Relaxed surfaces of KTe14Sc29Zr6As28 (P-3)

Miller indices refer to the conventional cell with roughly a = 10.3 Å, c = 21.6 Å. A slab's termination, or an adsorbate's site, needn't be the most stable one. Unless it was free, the lattice is the bulk crystal's, which may come from another functional.

A (0001) slab (56 As, 2 K, 58 Sc, 28 Te and 12 Zr atoms), relaxed in r2SCAN:
156
Lattice="10.3445 0 0 0 17.9173 0 0 0 37.0621" pbc="T T F"
K 0.002 0.002 7.985
Te 4.435 0.839 10.458
Te 0.746 2.173 10.468
Te 7.391 3.428 10.454
Te 3.681 4.699 10.456
Te 0.003 5.98 10.458
Te 6.657 7.253 10.451
Te 2.957 8.53 10.453
Te 9.616 9.801 10.451
Te 5.911 11.091 10.453
Te 2.226 12.377 10.455
Te 8.852 13.645 10.452
Te 5.168 14.923 10.462
Te 1.501 16.182 10.47
Te 8.088 17.478 10.468
Sc 2.209 0.43 12.237
Sc 8.861 1.71 12.235
Sc 5.17 2.992 12.222
Zr 8.1 5.548 12.235
Sc 4.443 6.84 12.229
Zr 0.747 8.147 12.23
Sc 7.383 9.383 12.228
Sc 3.705 10.649 12.23
Sc 0.002 11.939 12.223
Zr 6.675 13.192 12.234
Sc 9.604 15.779 12.237
Zr 1.515 4.289 12.257
Zr 2.945 14.453 12.257
Zr 5.881 17.079 12.26
As 10.341 0 13.822
As 6.644 1.278 13.822
As 2.954 2.565 13.825
As 9.606 3.846 13.816
As 5.913 5.12 13.828
As 2.221 6.409 13.827
As 8.872 7.68 13.822
As 5.176 8.958 13.839
As 1.478 10.239 13.832
As 8.13 11.517 13.829
As 4.438 12.79 13.829
As 0.739 14.073 13.826
As 7.384 15.354 13.817
As 3.685 16.631 13.823
Sc 4.434 0.857 15.409
Sc 0.738 2.126 15.399
Sc 7.386 3.417 15.405
Sc 3.697 4.691 15.41
Sc -0.001 5.976 15.413
Sc 6.643 7.257 15.403
Sc 2.967 8.542 15.406
Sc 9.611 9.812 15.409
Sc 5.916 11.076 15.407
Sc 2.213 12.37 15.413
Sc 8.865 13.645 15.408
Sc 5.173 14.927 15.417
Sc 1.463 16.213 15.402
Sc 8.133 17.496 15.399
As 2.217 0.425 16.96
As 8.865 1.71 16.96
As 5.172 2.986 16.955
As 1.477 4.268 16.963
As 8.13 5.546 16.964
As 4.432 6.824 16.966
As 0.74 8.104 16.966
As 7.395 9.382 16.968
As 3.697 10.669 16.967
As 0 11.945 16.959
As 6.65 13.225 16.963
As 2.956 14.505 16.963
As 9.6 15.783 16.962
As 5.908 17.063 16.961
Sc 10.343 0 18.528
Sc 6.649 1.281 18.529
Sc 2.955 2.561 18.531
Sc 9.605 3.84 18.529
Sc 5.912 5.119 18.533
Sc 2.217 6.398 18.531
Sc 8.868 7.678 18.533
Sc 5.174 8.958 18.534
Sc 1.478 10.238 18.534
Sc 8.129 11.518 18.532
Sc 4.434 12.799 18.532
Sc 0.738 14.077 18.53
Sc 7.388 15.358 18.53
Sc 3.694 16.638 18.528
As 4.432 0.855 20.096
As 0.74 2.134 20.096
As 7.387 3.413 20.098
As 3.696 4.691 20.099
As 0 5.972 20.107
As 6.651 7.249 20.102
As 2.956 8.533 20.103
As 9.608 9.813 20.101
As 5.917 11.093 20.1
As 2.217 12.371 20.099
As 8.867 13.651 20.099
As 5.172 14.931 20.103
As 1.476 16.207 20.095
As 8.122 17.494 20.094
Sc 5.173 2.983 21.649
Sc -0.001 11.949 21.645
Sc 2.96 14.506 21.649
Sc 2.205 0.416 21.656
Sc 8.874 1.702 21.659
Sc 1.475 4.267 21.652
Sc 8.131 5.542 21.657
Sc 4.434 6.832 21.664
Sc 0.738 8.101 21.653
Sc 7.383 9.38 21.663
Sc 3.709 10.663 21.66
Sc 6.652 13.231 21.654
Sc 9.6 15.8 21.655
Sc 5.906 17.064 21.653
As 10.341 0 23.223
As 6.645 1.278 23.24
As 2.952 2.55 23.235
As 9.604 3.838 23.234
As 5.91 5.113 23.246
As 2.219 6.394 23.237
As 8.873 7.68 23.24
As 5.176 8.959 23.241
As 1.488 10.245 23.239
As 8.133 11.522 23.245
As 4.433 12.803 23.236
As 0.734 14.086 23.234
As 7.386 15.359 23.233
As 3.694 16.637 23.231
Zr 4.425 0.811 24.832
Sc 0.729 2.118 24.833
Zr 7.417 3.411 24.827
Zr 3.657 4.669 24.805
Sc 0.002 5.967 24.84
Sc 6.655 7.249 24.827
Sc 2.963 8.528 24.825
Zr 9.636 9.797 24.802
Sc 5.912 11.096 24.826
Zr 2.228 12.423 24.805
Zr 8.842 13.684 24.828
Sc 5.17 14.937 24.839
Sc 1.468 16.227 24.832
Sc 8.134 17.493 24.834
Te 2.215 0.429 26.609
Te 8.859 1.706 26.611
Te 5.17 2.979 26.604
Te 1.492 4.26 26.606
Te 8.126 5.53 26.609
Te 4.427 6.785 26.594
Te 0.737 8.119 26.604
Te 7.429 9.398 26.594
Te 3.671 10.694 26.592
Te 0.005 11.953 26.6
Te 6.665 13.231 26.61
Te 2.946 14.499 26.607
Te 9.606 15.785 26.609
Te 5.901 17.075 26.611
K 5.17 8.957 29.077

A (11-22) slab (84 As, 3 K, 87 Sc, 42 Te and 18 Zr atoms), relaxed in r2SCAN:
234
Lattice="17.9173 0 0 0 23.8611 0 0 0 29.201" pbc="T T F"
Te 0.966 0.644 7.2
Te 4.242 16.198 7.176
As 17.67 13.469 7.724
Sc 1.745 15.202 7.808
Te 14.925 0.874 7.922
As 13.522 10.192 7.968
Te 0.263 17.5 7.969
Sc 15.503 11.985 8.111
As 5.175 3.646 8.193
As 9.358 6.863 8.169
Sc 3.013 2.097 8.318
Sc 11.35 8.659 8.34
As 13.909 13.979 8.43
Sc 16.094 15.578 8.429
Sc 7.179 5.366 8.466
Te 14.34 17.825 8.577
As 9.731 10.616 8.676
Te 11.14 0.956 8.813
Sc 11.895 12.216 8.75
Zr 17.202 2.162 8.866
As 5.535 7.283 8.909
As 1.333 3.977 8.977
Sc 7.707 8.87 8.981
As 10.168 14.289 9.052
Sc 3.499 5.543 9.151
Zr 12.273 15.962 9.177
As 5.956 10.917 9.297
Te 10.539 18.219 9.269
Sc 8.082 12.577 9.403
As 1.751 7.55 9.547
As 15.475 4.177 9.646
Sc 3.859 9.221 9.644
Zr 13.367 2.409 9.704
Sc 8.494 16.285 9.745
As 6.408 14.583 9.763
Sc 17.587 5.825 9.852
Zr 4.658 16.609 9.944
Te 6.749 18.547 9.877
As 2.146 11.231 9.967
Sc 4.297 12.874 9.996
Te 7.462 0.808 10.092
As 15.864 7.821 10.224
Sc 0.091 9.458 10.295
Sc 9.605 2.617 10.434
As 11.696 4.426 10.363
Sc 0.362 13.218 10.418
As 2.471 14.969 10.365
Sc 13.821 6.049 10.502
As 16.185 11.529 10.624
Te 2.972 18.962 10.561
Sc 14.09 9.798 10.657
Te 3.508 1.01 10.845
Zr 5.734 2.831 10.764
Sc 9.902 6.389 10.842
As 11.996 8.106 10.852
Zr 0.77 17.149 10.853
As 7.783 4.677 10.972
As 16.567 15.383 11.037
Sc 14.461 13.622 11.189
As 12.352 11.914 11.333
Te 17.026 19.417 11.272
Sc 10.239 10.192 11.429
Te 17.557 1.286 11.486
Sc 14.886 17.546 11.481
Sc 6.02 6.755 11.621
As 8.139 8.468 11.56
Sc 1.81 3.234 11.656
As 3.931 4.995 11.707
As 12.741 15.761 11.709
Sc 10.615 13.987 11.838
K 11.331 22.835 11.77
As 8.523 12.265 11.978
Te 13.172 19.775 12.01
Sc 6.409 10.537 12.061
As 4.299 8.81 12.218
Sc 10.996 17.904 12.162
Sc 2.189 7.059 12.297
Te 13.747 1.582 12.358
Sc 15.904 3.541 12.368
As 0.085 5.314 12.417
As 8.91 16.106 12.353
Sc 6.784 14.371 12.46
As 4.675 12.63 12.591
Sc 2.553 10.911 12.691
Te 9.279 20.132 12.69
Sc 7.147 18.213 12.779
Sc 16.266 7.413 12.937
As 0.465 9.145 12.873
As 5.041 16.45 12.885
Sc 12.045 3.889 13.075
As 14.172 5.651 13.087
Sc 2.939 14.709 13.083
Te 9.895 1.976 13.182
As 0.817 12.975 13.178
Te 5.465 20.487 13.285
As 14.528 9.486 13.437
Sc 16.637 11.225 13.357
Zr 3.379 18.59 13.413
As 1.219 16.82 13.538
As 10.313 5.994 13.641
Sc 12.43 7.75 13.593
Te 6.05 2.326 13.693
Zr 8.214 4.253 13.715
Sc 17.014 15.066 13.675
As 14.908 13.325 13.827
Sc 12.806 11.568 13.952
Te 1.666 20.832 14.015
As 10.694 9.826 14.072
Sc 17.412 18.956 14.112
Sc 8.597 8.079 14.189
As 15.284 17.181 14.218
As 6.472 6.323 14.302
Zr 4.349 4.563 14.368
Sc 13.191 15.42 14.37
Te 2.23 2.655 14.46
As 11.074 13.682 14.482
K 0 0 14.6
Sc 8.959 11.931 14.6
As 6.843 10.179 14.719
Te 15.687 21.206 14.741
Sc 4.726 8.441 14.831
Zr 13.569 19.298 14.833
As 11.446 17.538 14.899
As 2.633 6.68 14.983
Sc 9.32 15.782 15.012
Sc 0.505 4.905 15.089
As 7.223 14.035 15.129
Te 16.251 3.029 15.186
Sc 5.111 12.293 15.249
As 3.01 10.536 15.374
Sc 0.903 8.795 15.526
Zr 9.704 19.608 15.486
Te 11.867 21.535 15.508
Sc 5.487 16.111 15.608
As 7.604 17.867 15.56
As 16.698 7.041 15.663
Zr 14.538 5.271 15.788
Sc 1.28 12.636 15.844
As 3.39 14.375 15.764
Te 12.452 3.374 15.916
As 17.1 10.886 16.023
Te 8.022 21.885 16.019
Sc 14.978 9.152 16.118
As 3.745 18.21 16.114
Sc 5.872 19.972 16.126
As 12.876 7.411 16.316
As 17.452 14.716 16.328
Sc 1.651 16.448 16.264
Sc 10.77 5.648 16.422
Te 8.638 3.729 16.511
Sc 15.364 12.95 16.51
As 13.242 11.231 16.61
Sc 11.133 9.49 16.741
As 9.007 7.755 16.848
As 17.832 18.547 16.784
Sc 2.013 20.32 16.833
Te 4.17 22.279 16.843
Sc 15.728 16.802 16.904
Sc 6.921 5.957 17.039
As 13.618 15.051 16.983
Sc 11.508 13.324 17.14
Te 4.745 4.086 17.191
As 9.394 11.596 17.223
K 6.586 1.026 17.431
Sc 7.302 9.874 17.363
As 5.176 8.1 17.492
As 13.986 18.867 17.493
Sc 16.107 20.627 17.545
As 9.778 15.393 17.641
Sc 11.897 17.106 17.58
Sc 3.032 6.315 17.72
Te 0.36 22.575 17.715
Sc 7.678 13.669 17.771
Te 0.891 4.444 17.929
As 5.565 11.947 17.868
Sc 3.456 10.239 18.012
As 1.35 8.478 18.164
As 10.135 19.184 18.228
Zr 17.147 6.712 18.348
As 5.922 15.755 18.349
Sc 8.015 17.472 18.359
Zr 12.183 21.03 18.437
Te 14.41 22.851 18.356
Sc 3.827 14.063 18.544
Te 14.945 4.899 18.64
As 1.732 12.332 18.577
Sc 4.097 17.812 18.699
As 15.446 8.892 18.836
Sc 17.556 10.643 18.783
As 6.221 19.435 18.838
Sc 8.313 21.244 18.767
Sc 17.826 14.403 18.906
As 2.053 16.04 18.977
Te 10.455 23.053 19.109
Sc 13.621 10.987 19.205
As 15.772 12.63 19.234
Te 11.168 5.314 19.324
Zr 13.259 7.252 19.257
Sc 0.331 18.036 19.349
As 11.509 9.278 19.438
Sc 9.423 7.576 19.456
Zr 4.55 21.452 19.497
Sc 14.058 14.64 19.557
As 2.443 19.684 19.555
As 16.166 16.311 19.654
Sc 9.835 11.284 19.797
Te 7.378 5.642 19.932
As 11.961 12.944 19.904
Zr 5.644 7.899 20.024
Sc 14.418 18.318 20.05
As 7.75 9.572 20.149
Sc 10.21 14.991 20.22
As 16.584 19.884 20.224
As 12.382 16.578 20.292
Zr 0.715 21.699 20.335
Te 6.778 22.906 20.388
Sc 6.022 11.645 20.451
As 8.186 13.245 20.525
Te 3.577 6.036 20.624
Sc 10.738 18.495 20.735
Sc 1.824 8.283 20.772
As 4.008 9.882 20.771
Sc 6.567 15.202 20.861
Sc 14.905 21.764 20.883
As 8.559 16.998 21.032
As 12.742 20.215 21.008
Sc 2.415 11.876 21.09
Te 17.654 6.361 21.232
As 4.395 13.669 21.233
Te 2.993 22.987 21.279
Sc 16.172 8.659 21.393
As 0.248 10.392 21.477
Te 13.675 7.663 22.025
Te 16.951 23.217 22.001

A (0001) slab (28 As, 1 K, 29 Sc, 14 Te and 6 Zr atoms), relaxed in r2SCAN with the first 49 atoms held:
78
Lattice="10.3445 0 0 -5.1723 8.9586 0 0 0 34.3937" pbc="T T F"
Sc 2.212 0.428 12.23
Sc 8.868 1.702 12.23
Sc 5.172 2.986 12.216
Zr 1.512 4.269 12.242
Zr -2.231 5.514 12.242
Sc 4.437 6.829 12.23
Zr 0.719 8.134 12.242
As 0 0 13.828
As 6.648 1.278 13.824
As 2.955 2.562 13.824
As -0.735 3.838 13.82
As 5.914 5.118 13.824
As 2.215 6.403 13.82
As -1.481 7.676 13.82
Sc 4.436 0.856 15.407
Sc 0.742 2.122 15.399
Sc 7.385 3.414 15.407
Sc 3.696 4.689 15.407
Sc 0 5.972 15.415
Sc -3.706 7.255 15.399
Sc 2.964 8.54 15.399
As 2.22 0.424 16.964
As 8.867 1.71 16.964
As 5.172 2.986 16.953
As 1.478 4.268 16.963
As -2.215 5.545 16.963
As 4.43 6.824 16.964
As 0.737 8.104 16.963
Sc 0 0 18.531
Sc 6.65 1.28 18.532
Sc 2.956 2.559 18.532
Sc -0.739 3.84 18.53
Sc 5.911 5.119 18.532
Sc 2.216 6.399 18.53
Sc -1.478 7.679 18.53
As 4.435 0.854 20.099
As 0.743 2.135 20.099
As 7.387 3.414 20.099
As 3.694 4.69 20.099
As 0 5.972 20.109
As -3.695 7.248 20.099
As 2.952 8.534 20.099
Sc 5.172 2.986 21.648
Sc 2.209 0.418 21.663
Sc 8.878 1.703 21.663
Sc 1.477 4.27 21.655
Sc -2.213 5.545 21.655
Sc 4.43 6.837 21.663
Sc 0.736 8.103 21.655
K 0 0 8.033
Te 4.438 0.842 10.445
Te 7.396 3.422 10.445
Te 3.683 4.694 10.445
Te 0.749 2.169 10.456
Te 0 5.972 10.452
Te -3.669 7.225 10.456
Te 2.919 8.523 10.456
As 0 0 23.225
As 6.646 1.281 23.24
As 2.959 2.562 23.24
As -0.74 3.841 23.232
As 5.912 5.115 23.24
As 2.216 6.397 23.232
As -1.476 7.679 23.232
Zr 4.427 0.821 24.833
Sc 0.737 2.125 24.834
Zr 7.42 3.424 24.833
Zr 3.67 4.714 24.833
Sc 0 5.972 24.841
Sc -3.7 7.258 24.834
Sc 2.963 8.534 24.834
Te 2.218 0.43 26.607
Te 8.863 1.706 26.607
Te 5.172 2.986 26.608
Te 1.491 4.269 26.607
Te -2.221 5.533 26.607
Te 4.436 6.822 26.607
Te 0.73 8.116 26.607

A (01-11) slab (56 As, 2 K, 58 Sc, 28 Te and 12 Zr atoms), relaxed in r2SCAN with the first 87 atoms held:
156
Lattice="10.3445 0 0 -5.1723 23.2937 0 0 0 33.1577" pbc="T T F"
Sc 6.649 14.611 12.018
Zr 5.891 4.436 12.072
As -1.478 13.013 12.228
Te 8.103 2.642 12.395
Sc 0.739 11.402 12.435
Te 3.676 20.155 12.466
As 2.957 9.789 12.646
Sc 5.172 8.196 12.847
Sc 5.908 18.367 12.771
K 0 0 13.026
As -2.215 16.736 12.99
As 7.388 6.558 13.062
Sc 0 15.098 13.206
Sc -0.736 4.926 13.281
As 2.215 13.504 13.407
Te 1.496 3.138 13.587
Sc 4.434 11.892 13.617
Te -2.931 20.652 13.657
As 6.65 10.28 13.824
Sc -1.477 8.682 14.034
Zr -0.719 18.858 13.981
As 0.741 7.056 14.247
As 1.481 17.225 14.165
Sc 3.706 15.605 14.384
Zr 2.941 5.443 14.49
As 5.915 13.996 14.588
Te 5.172 3.615 14.755
Sc -2.216 12.386 14.798
Te 0.732 21.154 14.829
As 0 10.765 15.011
Sc 2.96 19.351 15.133
Sc 2.213 9.173 15.212
As 4.438 7.545 15.43
As 5.172 17.711 15.352
Zr 6.685 5.922 15.639
Sc -2.964 16.099 15.57
As -0.737 14.489 15.769
Te 8.853 4.104 15.938
Sc 1.478 12.878 15.979
Te 4.427 21.649 16.05
As 3.695 11.265 16.185
Sc -3.696 19.841 16.309
Sc 5.914 9.663 16.407
As -1.476 18.206 16.531
As 8.127 8.039 16.606
Sc 0.736 16.583 16.75
Sc 0 6.392 16.833
As 2.952 14.98 16.95
Te 2.224 4.591 17.108
Sc 5.172 13.37 17.161
Te -2.224 22.148 17.214
As 7.392 11.759 17.372
Sc 0 20.347 17.489
Sc -0.736 10.157 17.572
As 2.217 18.7 17.716
As 1.476 8.533 17.792
Sc 4.43 17.076 17.915
Sc 3.696 6.898 18.013
As 6.65 15.474 18.137
Te 5.918 5.09 18.273
Sc -1.478 13.861 18.343
Te 1.492 22.635 18.384
As 0.737 12.25 18.553
Zr 3.66 20.817 18.683
Sc 2.964 10.64 18.752
As 5.907 19.195 18.892
As 5.172 9.028 18.97
Sc -2.213 17.566 19.111
Sc 7.385 7.388 19.19
As 0 15.974 19.311
Te -0.732 5.585 19.494
Sc 2.216 14.353 19.524
Te 5.172 23.124 19.567
As 4.43 12.744 19.734
Zr -2.941 21.296 19.832
Sc 6.639 11.134 19.938
As -0.741 19.683 20.075
As -1.481 9.514 20.157
Zr 0.719 7.881 20.341
Sc 1.477 18.057 20.288
As 3.694 16.459 20.498
Te 3.676 0.307 20.735
Te 2.931 6.087 20.665
Sc 5.911 14.847 20.705
As -2.215 13.235 20.916
Sc 0.736 21.813 21.041
Sc 0 11.641 21.116
Te -0.648 17.207 7.433
As 3.909 14.663 8.215
Sc 1.818 16.278 8.233
As -2.102 11.57 8.614
Sc 6.095 13.22 8.69
Te 3.089 18.623 8.861
As 2.258 8.392 9.033
Sc 0.133 10.102 9.1
Te 0.594 2.172 9.203
Sc 5.215 16.747 9.351
As 6.607 5.268 9.477
Sc 4.483 6.91 9.524
As -2.917 15.215 9.483
As 1.525 12.092 9.849
Sc -0.762 13.576 9.758
Sc 8.794 3.729 9.88
Te -3.611 19.081 9.994
Sc 3.621 10.364 10.202
Zr -1.409 17.313 10.179
As 5.914 8.883 10.271
Sc 8.037 7.182 10.623
As 0.81 15.705 10.641
As -0.065 5.684 10.714
Sc 3.033 14.097 10.79
Te 4.412 2.385 10.851
Sc 2.027 3.865 10.92
As 5.186 12.471 11.044
Sc 7.42 10.902 11.179
Te 0.009 19.626 11.232
As -0.747 9.294 11.449
Sc 1.462 7.675 11.588
Zr 2.236 17.865 11.579
As 4.448 16.242 11.849
As 3.642 6.052 11.879
K 5.618 3.271 21.231
As 2.214 10.014 21.3
As 3.011 20.218 21.287
Sc 4.422 8.347 21.563
Sc 5.172 18.557 21.551
As -2.952 16.954 21.701
Te 6.649 6.624 21.95
Sc -0.767 15.346 21.959
As 1.471 13.779 22.102
Zr 4.594 22.378 22.195
Sc 3.649 12.175 22.333
As -3.648 20.572 22.405
Te 7.423 0.512 22.509
As 5.844 10.543 22.504
Sc -1.368 19.055 22.52
Sc 3.031 15.895 22.94
As 0.745 17.366 22.868
Zr 8.023 8.93 22.962
Te -0.058 7.169 23.157
As 5.122 14.155 23.314
Sc -2.108 22.473 23.257
Sc 7.4 12.675 23.373
Sc 2.153 19.353 23.641
Zr 1.455 9.541 23.728
As -0.78 11.018 23.681
As 0.019 20.953 23.711
Sc 6.515 16.15 24.049
Te 0.84 0.612 24.068
As 4.403 17.86 24.115
Te 3.511 7.636 24.347
Sc 0.551 13.036 24.446
As -1.585 14.668 24.53
Sc 4.857 9.953 24.904
As 2.738 11.562 24.94
Te 7.301 8.981 25.714

A (01-11) slab (84 As, 3 K, 87 Sc, 42 Te and 18 Zr atoms), relaxed in r2SCAN with the first 86 atoms held:
234
Lattice="10.3445 0 0 -5.1723 23.2937 0 0 0 41.4272" pbc="T T F"
As 3.695 11.265 16.185
Sc -3.696 19.841 16.309
Sc 5.914 9.663 16.407
As -1.476 18.206 16.531
As 8.127 8.039 16.606
Sc 0.736 16.583 16.75
Sc 0 6.392 16.833
As 2.952 14.98 16.95
Te 2.224 4.591 17.108
Sc 5.172 13.37 17.161
Te -2.224 22.148 17.214
As 7.392 11.759 17.372
Sc 0 20.347 17.489
Sc -0.736 10.157 17.572
As 2.217 18.7 17.716
As 1.476 8.533 17.792
Sc 4.43 17.076 17.915
Sc 3.696 6.898 18.013
As 6.65 15.474 18.137
Te 5.918 5.09 18.273
Sc -1.478 13.861 18.343
Te 1.492 22.635 18.384
As 0.737 12.25 18.553
Zr 3.66 20.817 18.683
Sc 2.964 10.64 18.752
As 5.907 19.195 18.892
As 5.172 9.028 18.97
Sc -2.213 17.566 19.111
Sc 7.385 7.388 19.19
As 0 15.974 19.311
Te -0.732 5.585 19.494
Sc 2.216 14.353 19.524
Te 5.172 23.124 19.567
As 4.43 12.744 19.734
Zr -2.941 21.296 19.832
Sc 6.639 11.134 19.938
As -0.741 19.683 20.075
As -1.481 9.514 20.157
Zr 0.719 7.881 20.341
Sc 1.477 18.057 20.288
As 3.694 16.459 20.498
Te 3.676 0.307 20.735
Te 2.931 6.087 20.665
Sc 5.911 14.847 20.705
As -2.215 13.235 20.916
Sc 0.736 21.813 21.041
Sc 0 11.641 21.116
K 5.172 3.445 21.296
As 2.215 10.004 21.332
As 2.957 20.181 21.26
Sc 5.172 18.543 21.476
Sc 4.437 8.372 21.551
As -2.957 16.95 21.676
Te 7.414 0.804 21.927
Te 6.669 6.584 21.857
Sc -0.739 15.337 21.887
As 1.478 13.726 22.094
Sc 3.696 12.128 22.304
Zr 4.454 22.304 22.25
As -3.692 20.67 22.435
As 5.914 10.502 22.516
Sc -1.467 19.051 22.654
Zr 8.113 8.889 22.76
As 0.743 17.441 22.857
Te 0 7.061 23.025
Te 0.732 1.306 23.098
Sc 2.956 15.832 23.068
As 5.172 14.21 23.281
Sc -2.212 22.796 23.402
Sc 7.385 12.618 23.481
As 0 21.156 23.622
As -0.735 10.99 23.699
Sc 2.209 19.545 23.84
Zr 1.512 9.367 23.909
As 4.435 17.934 24.039
Te 3.68 7.549 24.207
Sc 6.65 16.324 24.249
Te 4.427 1.8 24.319
As -1.477 14.71 24.455
Sc 1.477 23.286 24.578
Sc 0.742 13.108 24.676
As 3.697 21.651 24.8
As 2.955 11.485 24.876
Sc -4.436 20.028 25.019
Sc 5.172 9.837 25.103
As -2.22 18.425 25.219
Te -0.594 17.275 7.407
As 3.939 14.698 8.241
Sc 1.85 16.312 8.243
As -2.092 11.625 8.666
Sc 6.115 13.26 8.745
Te 0.589 2.417 8.886
Te 3.135 18.655 8.852
As 2.239 8.484 9.061
Sc 0.125 10.163 9.154
As 6.564 5.39 9.374
Sc 5.253 16.778 9.363
Sc 4.444 7.02 9.508
As -2.88 15.253 9.53
Sc 8.758 3.881 9.713
Sc -0.743 13.614 9.832
As 1.533 12.144 9.914
Te -3.56 19.13 9.948
Zr -1.347 17.353 10.137
As 5.886 8.955 10.33
Sc 3.606 10.425 10.29
Te 4.237 2.315 10.663
As -0.124 5.769 10.707
Sc 7.978 7.247 10.674
As 0.849 15.752 10.652
Sc 1.952 3.958 10.825
Sc 3.064 14.145 10.821
As 5.205 12.523 11.099
Sc 7.425 10.953 11.231
Te 0.057 19.673 11.222
As -0.76 9.342 11.493
K 0.551 0.031 11.579
Sc 1.43 7.725 11.611
Zr 2.3 17.924 11.585
Zr 5.715 4.344 11.78
As 3.588 6.076 11.83
As 4.497 16.288 11.871
Te 8.032 2.633 12.106
Sc 6.707 14.661 12.097
As -1.445 13.06 12.321
Sc 0.76 11.454 12.506
Te 3.744 20.218 12.45
As 2.934 9.818 12.746
Sc 5.996 18.421 12.718
Sc 5.144 8.207 12.894
As -2.145 16.783 12.938
As 7.308 6.553 13.099
Sc -0.824 4.906 13.234
Sc 0.039 15.151 13.235
As 2.253 13.546 13.432
Te 1.406 3.1 13.468
Te -2.903 20.707 13.643
Sc 4.448 11.917 13.665
As 6.654 10.3 13.844
Zr -0.701 18.899 13.946
Sc -1.502 8.676 14.063
As 1.518 17.272 14.147
As 0.714 7.045 14.237
Sc 3.729 15.634 14.404
Zr 2.884 5.391 14.464
Te 5.145 3.615 14.582
As 5.929 14.016 14.616
Sc -2.215 12.39 14.831
Te 0.749 21.176 14.844
As -0.005 10.77 15.027
Sc 2.993 19.393 15.136
Sc 2.191 9.145 15.233
As 5.199 17.739 15.34
As 4.406 7.514 15.424
Zr 6.649 5.869 15.614
Sc -2.94 16.128 15.555
As -0.726 14.503 15.784
Te 8.829 4.09 15.906
Sc 1.486 12.889 15.985
Te 4.453 21.67 16.041
Te 7.377 8.022 25.371
Sc -0.004 16.804 25.418
Te 8.148 2.32 25.522
As 2.208 15.193 25.627
Sc 0.036 0.54 25.761
Sc 4.408 13.575 25.857
As -2.922 22.177 25.999
As 6.617 11.956 26.088
Sc -0.71 20.539 26.164
Sc -1.509 10.317 26.303
As 1.486 18.917 26.393
Te 0.703 8.525 26.552
Sc 3.696 17.301 26.576
Te 1.521 2.777 26.835
As 5.901 15.674 26.797
Zr 3.716 0.967 26.96
Sc -2.218 14.068 26.987
As 0.776 22.659 27.18
As -0.035 12.433 27.256
Sc 2.988 21.007 27.351
Sc 2.164 10.806 27.521
As 5.173 19.398 27.566
Sc -2.963 17.775 27.742
Te 4.402 8.997 27.796
Te 5.256 3.325 28.005
As -0.771 16.151 27.978
Zr 7.523 1.463 28.146
K 2.559 5.93 28.155
Sc 1.436 14.53 28.175
As 4.518 23.123 28.297
As 3.633 12.909 28.471
Sc -3.655 21.469 28.522
Zr 5.852 11.261 28.632
As -1.447 19.868 28.665
Sc 0.726 18.24 28.906
Te 8.068 9.487 28.958
As 2.931 16.632 29.095
Te 8.952 3.725 29.312
Sc 5.113 15.046 29.3
As 7.346 13.421 29.536
As 3.077 0.313 29.59
Sc 0.874 1.949 29.588
Sc -0.792 11.747 29.844
Sc 0.043 21.948 29.801
As 2.24 20.342 29.924
Te 1.425 10.013 30.228
Sc 4.405 18.735 30.18
As -3.716 17.172 30.311
Zr 4.666 2.422 30.59
Sc -1.55 15.573 30.568
As 6.769 0.626 30.678
Sc 3.862 22.417 30.739
As 0.641 13.949 30.756
Te 2.36 3.891 31.043
Sc -2.117 19.273 31.122
As -4.392 20.729 31.081
Zr 2.801 12.324 31.244
Te 5.08 10.576 31.441
As -0.05 17.548 31.518
Sc 2.217 16.076 31.575
Sc 8.279 2.472 31.711
As 4.362 14.428 31.894
Sc -2.97 22.676 31.925
Zr 6.596 12.958 31.971
As 0.058 0.938 32.09
Sc 1.357 19.53 32.268
As -0.747 21.208 32.359
Te 6.022 3.785 32.621
Te -1.697 11.057 32.621
Sc 5.707 16.441 32.658
As 3.58 18.061 32.748
Sc -0.343 13.374 33.162
As -2.461 14.981 33.175
Te 2.095 12.404 33.992
